Relaxed structures from a DFT study of Ge on Ta's site at the 1/2⟨111⟩ edge dislocation in Ta (Im-3m)

They can include metastable forms and reference structures, such as a clean host or a free molecule. Learned potentials proposed many of the starting structures, and made any amorphous part.

The defect in the perfect supercell (GeTa215), relaxed in PBEsol with the first 40 atoms held:
216
Lattice="22.7373 0 0 11.3687 20.8855 4.0194 0 0 8.0389" pbc="T T T"
Ta 14.211 0 0
Ta 15.158 0 2.68
Ta 15.158 9.283 2.68
Ta 9.474 13.924 2.68
Ta 12.316 13.924 2.68
Ta 15.158 13.924 2.68
Ta 18 13.924 2.68
Ta 14.211 2.321 4.019
Ta 14.211 6.962 4.019
Ta 14.211 11.603 4.019
Ta 22.737 16.244 4.019
Ta 25.58 16.244 4.019
Ta 28.422 16.244 4.019
Ta 13.263 0 5.359
Ta 13.263 9.283 5.359
Ta 10.421 13.924 5.359
Ta 13.263 13.924 5.359
Ta 16.106 13.924 5.359
Ta 18.948 13.924 5.359
Ta 24.632 18.565 5.359
Ta 27.474 18.565 5.359
Ta 12.316 11.603 6.699
Ta 15.158 11.603 6.699
Ta 20.843 16.244 6.699
Ta 23.685 16.244 6.699
Ta 26.527 16.244 6.699
Ta 29.369 16.244 6.699
Ta 14.211 9.283 8.039
Ta 11.369 13.924 8.039
Ta 14.211 13.924 8.039
Ta 17.053 13.924 8.039
Ta 25.58 18.565 8.039
Ta 13.263 11.603 9.379
Ta 16.106 11.603 9.379
Ta 21.79 16.244 9.379
Ta 24.632 16.244 9.379
Ta 27.474 16.244 9.379
Ta 30.316 16.244 9.379
Ta 23.685 18.565 10.719
Ta 26.527 18.565 10.719
Ta 0.007 0.012 0.002
Ta 8.523 0.003 0.001
Ta 17.055 0.002 0.001
Ta 19.901 0.005 0
Ta 1.899 2.311 1.347
Ta 4.737 2.321 1.345
Ta 7.567 2.326 1.339
Ta 10.414 2.319 1.34
Ta 13.264 2.321 1.339
Ta 16.105 2.321 1.34
Ta 18.953 2.324 1.342
Ta 21.8 2.326 1.342
Ta 4.734 6.954 1.34
Ta 10.414 6.961 1.34
Ta 13.264 6.961 1.339
Ta 16.106 6.962 1.34
Ta 18.952 6.961 1.341
Ta 21.799 6.96 1.342
Ta 24.634 6.966 1.342
Ta 3.785 0.015 2.676
Ta 6.637 -0.002 2.688
Ta 9.473 0.001 2.68
Ta 12.313 0.001 2.679
Ta 18.003 0.003 2.68
Ta 20.845 0.004 2.678
Ta 3.788 4.639 2.699
Ta 6.629 4.64 2.668
Ta 9.47 4.641 2.679
Ta 12.316 4.641 2.678
Ta 15.16 4.641 2.68
Ta 18.008 4.643 2.682
Ta 20.857 4.642 2.676
Ta 23.688 4.641 2.668
Ta 6.636 9.283 2.684
Ta 9.473 9.281 2.68
Ta 12.313 9.281 2.679
Ta 18.003 9.281 2.68
Ta 20.844 9.282 2.678
Ta 23.683 9.288 2.685
Ta 26.524 9.268 2.675
Ta 20.843 13.925 2.681
Ta 23.685 13.923 2.682
Ta 26.526 13.922 2.679
Ta 29.369 13.922 2.679
Ta 2.842 2.327 4.022
Ta 5.671 2.33 4.023
Ta 8.519 2.322 4.019
Ta 11.367 2.322 4.019
Ta 17.055 2.322 4.02
Ta 19.904 2.324 4.021
Ta 22.75 2.332 4.019
Ta 5.671 6.951 4.021
Ta 8.517 6.958 4.018
Ta 11.366 6.96 4.019
Ta 17.055 6.961 4.02
Ta 19.903 6.96 4.02
Ta 22.75 6.953 4.016
Ta 25.58 6.955 4.017
Ta 8.524 11.602 4.018
Ta 11.368 11.603 4.02
Ta 17.053 11.604 4.018
Ta 19.896 11.603 4.021
Ta 22.738 11.601 4.018
Ta 25.579 11.594 4.02
Ta 28.418 11.6 4.02
Ta 11.368 16.246 4.02
Ta 14.211 16.246 4.018
Ta 17.052 16.245 4.019
Ta 19.893 16.247 4.02
Ta 31.265 16.246 4.019
Ta 24.633 4.644 5.34
Ta 1.898 0.014 5.364
Ta 7.578 0.001 5.361
Ta 10.419 0.001 5.358
Ta 16.108 0.001 5.359
Ta 18.948 0.002 5.359
Ta 21.786 -0.001 5.355
Ta 4.734 4.641 5.371
Ta 7.565 4.641 5.364
Ta 10.413 4.64 5.356
Ta 13.262 4.642 5.358
Ta 16.105 4.642 5.361
Ta 18.952 4.642 5.359
Ta 21.793 4.643 5.371
Ta 7.576 9.278 5.361
Ta 10.418 9.28 5.359
Ta 16.108 9.281 5.36
Ta 18.949 9.282 5.359
Ta 21.785 9.284 5.351
Ta 24.637 9.268 5.363
Ta 27.477 9.288 5.352
Ta 7.58 13.924 5.359
Ta 21.791 13.924 5.36
Ta 24.633 13.923 5.361
Ta 27.475 13.922 5.357
Ta 10.423 18.57 5.358
Ta 13.265 18.568 5.357
Ta 16.105 18.568 5.359
Ta 18.947 18.566 5.36
Ta 21.79 18.566 5.358
Ta 30.316 18.566 5.361
Ta 3.788 2.316 6.697
Ta 6.623 2.322 6.697
Ta 9.47 2.321 6.698
Ta 12.316 2.321 6.699
Ta 15.158 2.321 6.699
Ta 18.008 2.321 6.699
Ta 20.857 2.33 6.703
Ta 23.688 2.329 6.699
Ta 6.621 6.956 6.697
Ta 9.469 6.959 6.697
Ta 12.316 6.961 6.698
Ta 15.158 6.962 6.7
Ta 18.008 6.964 6.699
Ta 20.855 6.956 6.701
Ta 23.684 6.962 6.695
Ta 26.522 6.97 6.692
Ta 6.63 11.598 6.7
Ta 9.474 11.602 6.698
Ta 18.001 11.602 6.7
Ta 20.844 11.602 6.698
Ta 23.685 11.6 6.699
Ta 26.526 11.6 6.701
Ta 9.473 16.244 6.7
Ta 12.316 16.246 6.702
Ta 15.158 16.245 6.697
Ta 17.999 16.244 6.698
Ta 12.313 20.88 6.707
Ta 2.842 0.008 8.039
Ta 5.676 0.009 8.04
Ta 11.367 0.001 8.038
Ge 2.842 4.64 8.039
Ta 5.687 4.636 8.037
Ta 8.533 4.64 8.041
Ta 11.365 4.641 8.036
Ta 14.211 4.641 8.039
Ta 17.057 4.642 8.041
Ta 19.889 4.643 8.037
Ta 22.734 4.646 8.041
Ta 5.677 9.27 8.037
Ta 8.52 9.277 8.039
Ta 11.367 9.28 8.038
Ta 17.055 9.282 8.04
Ta 19.899 9.28 8.037
Ta 22.746 9.273 8.038
Ta 25.58 9.274 8.039
Ta 8.526 13.922 8.039
Ta 19.897 13.921 8.038
Ta 22.739 13.923 8.04
Ta 25.579 13.922 8.04
Ta 28.422 13.922 8.038
Ta 11.373 18.568 8.039
Ta 14.212 18.575 8.038
Ta 17.053 18.567 8.041
Ta 19.895 18.565 8.037
Ta 22.738 18.564 8.04
Ta 28.422 18.565 8.038
Ta 31.267 18.566 8.041
Ta 7.565 6.953 9.375
Ta 7.579 11.602 9.377
Ta 10.421 11.602 9.378
Ta 18.948 11.603 9.38
Ta 21.792 11.599 9.374
Ta 24.634 11.6 9.377
Ta 27.475 11.599 9.378
Ta 10.422 16.246 9.379
Ta 13.264 16.246 9.379
Ta 16.105 16.245 9.376
Ta 18.948 16.243 9.378
Ta 16.108 20.881 9.374
Ta 12.316 18.569 10.719
Ta 15.157 18.568 10.721
Ta 17.998 18.569 10.723
Ta 20.842 18.565 10.717
Ta 29.369 18.566 10.719
Ta 32.211 18.566 10.72
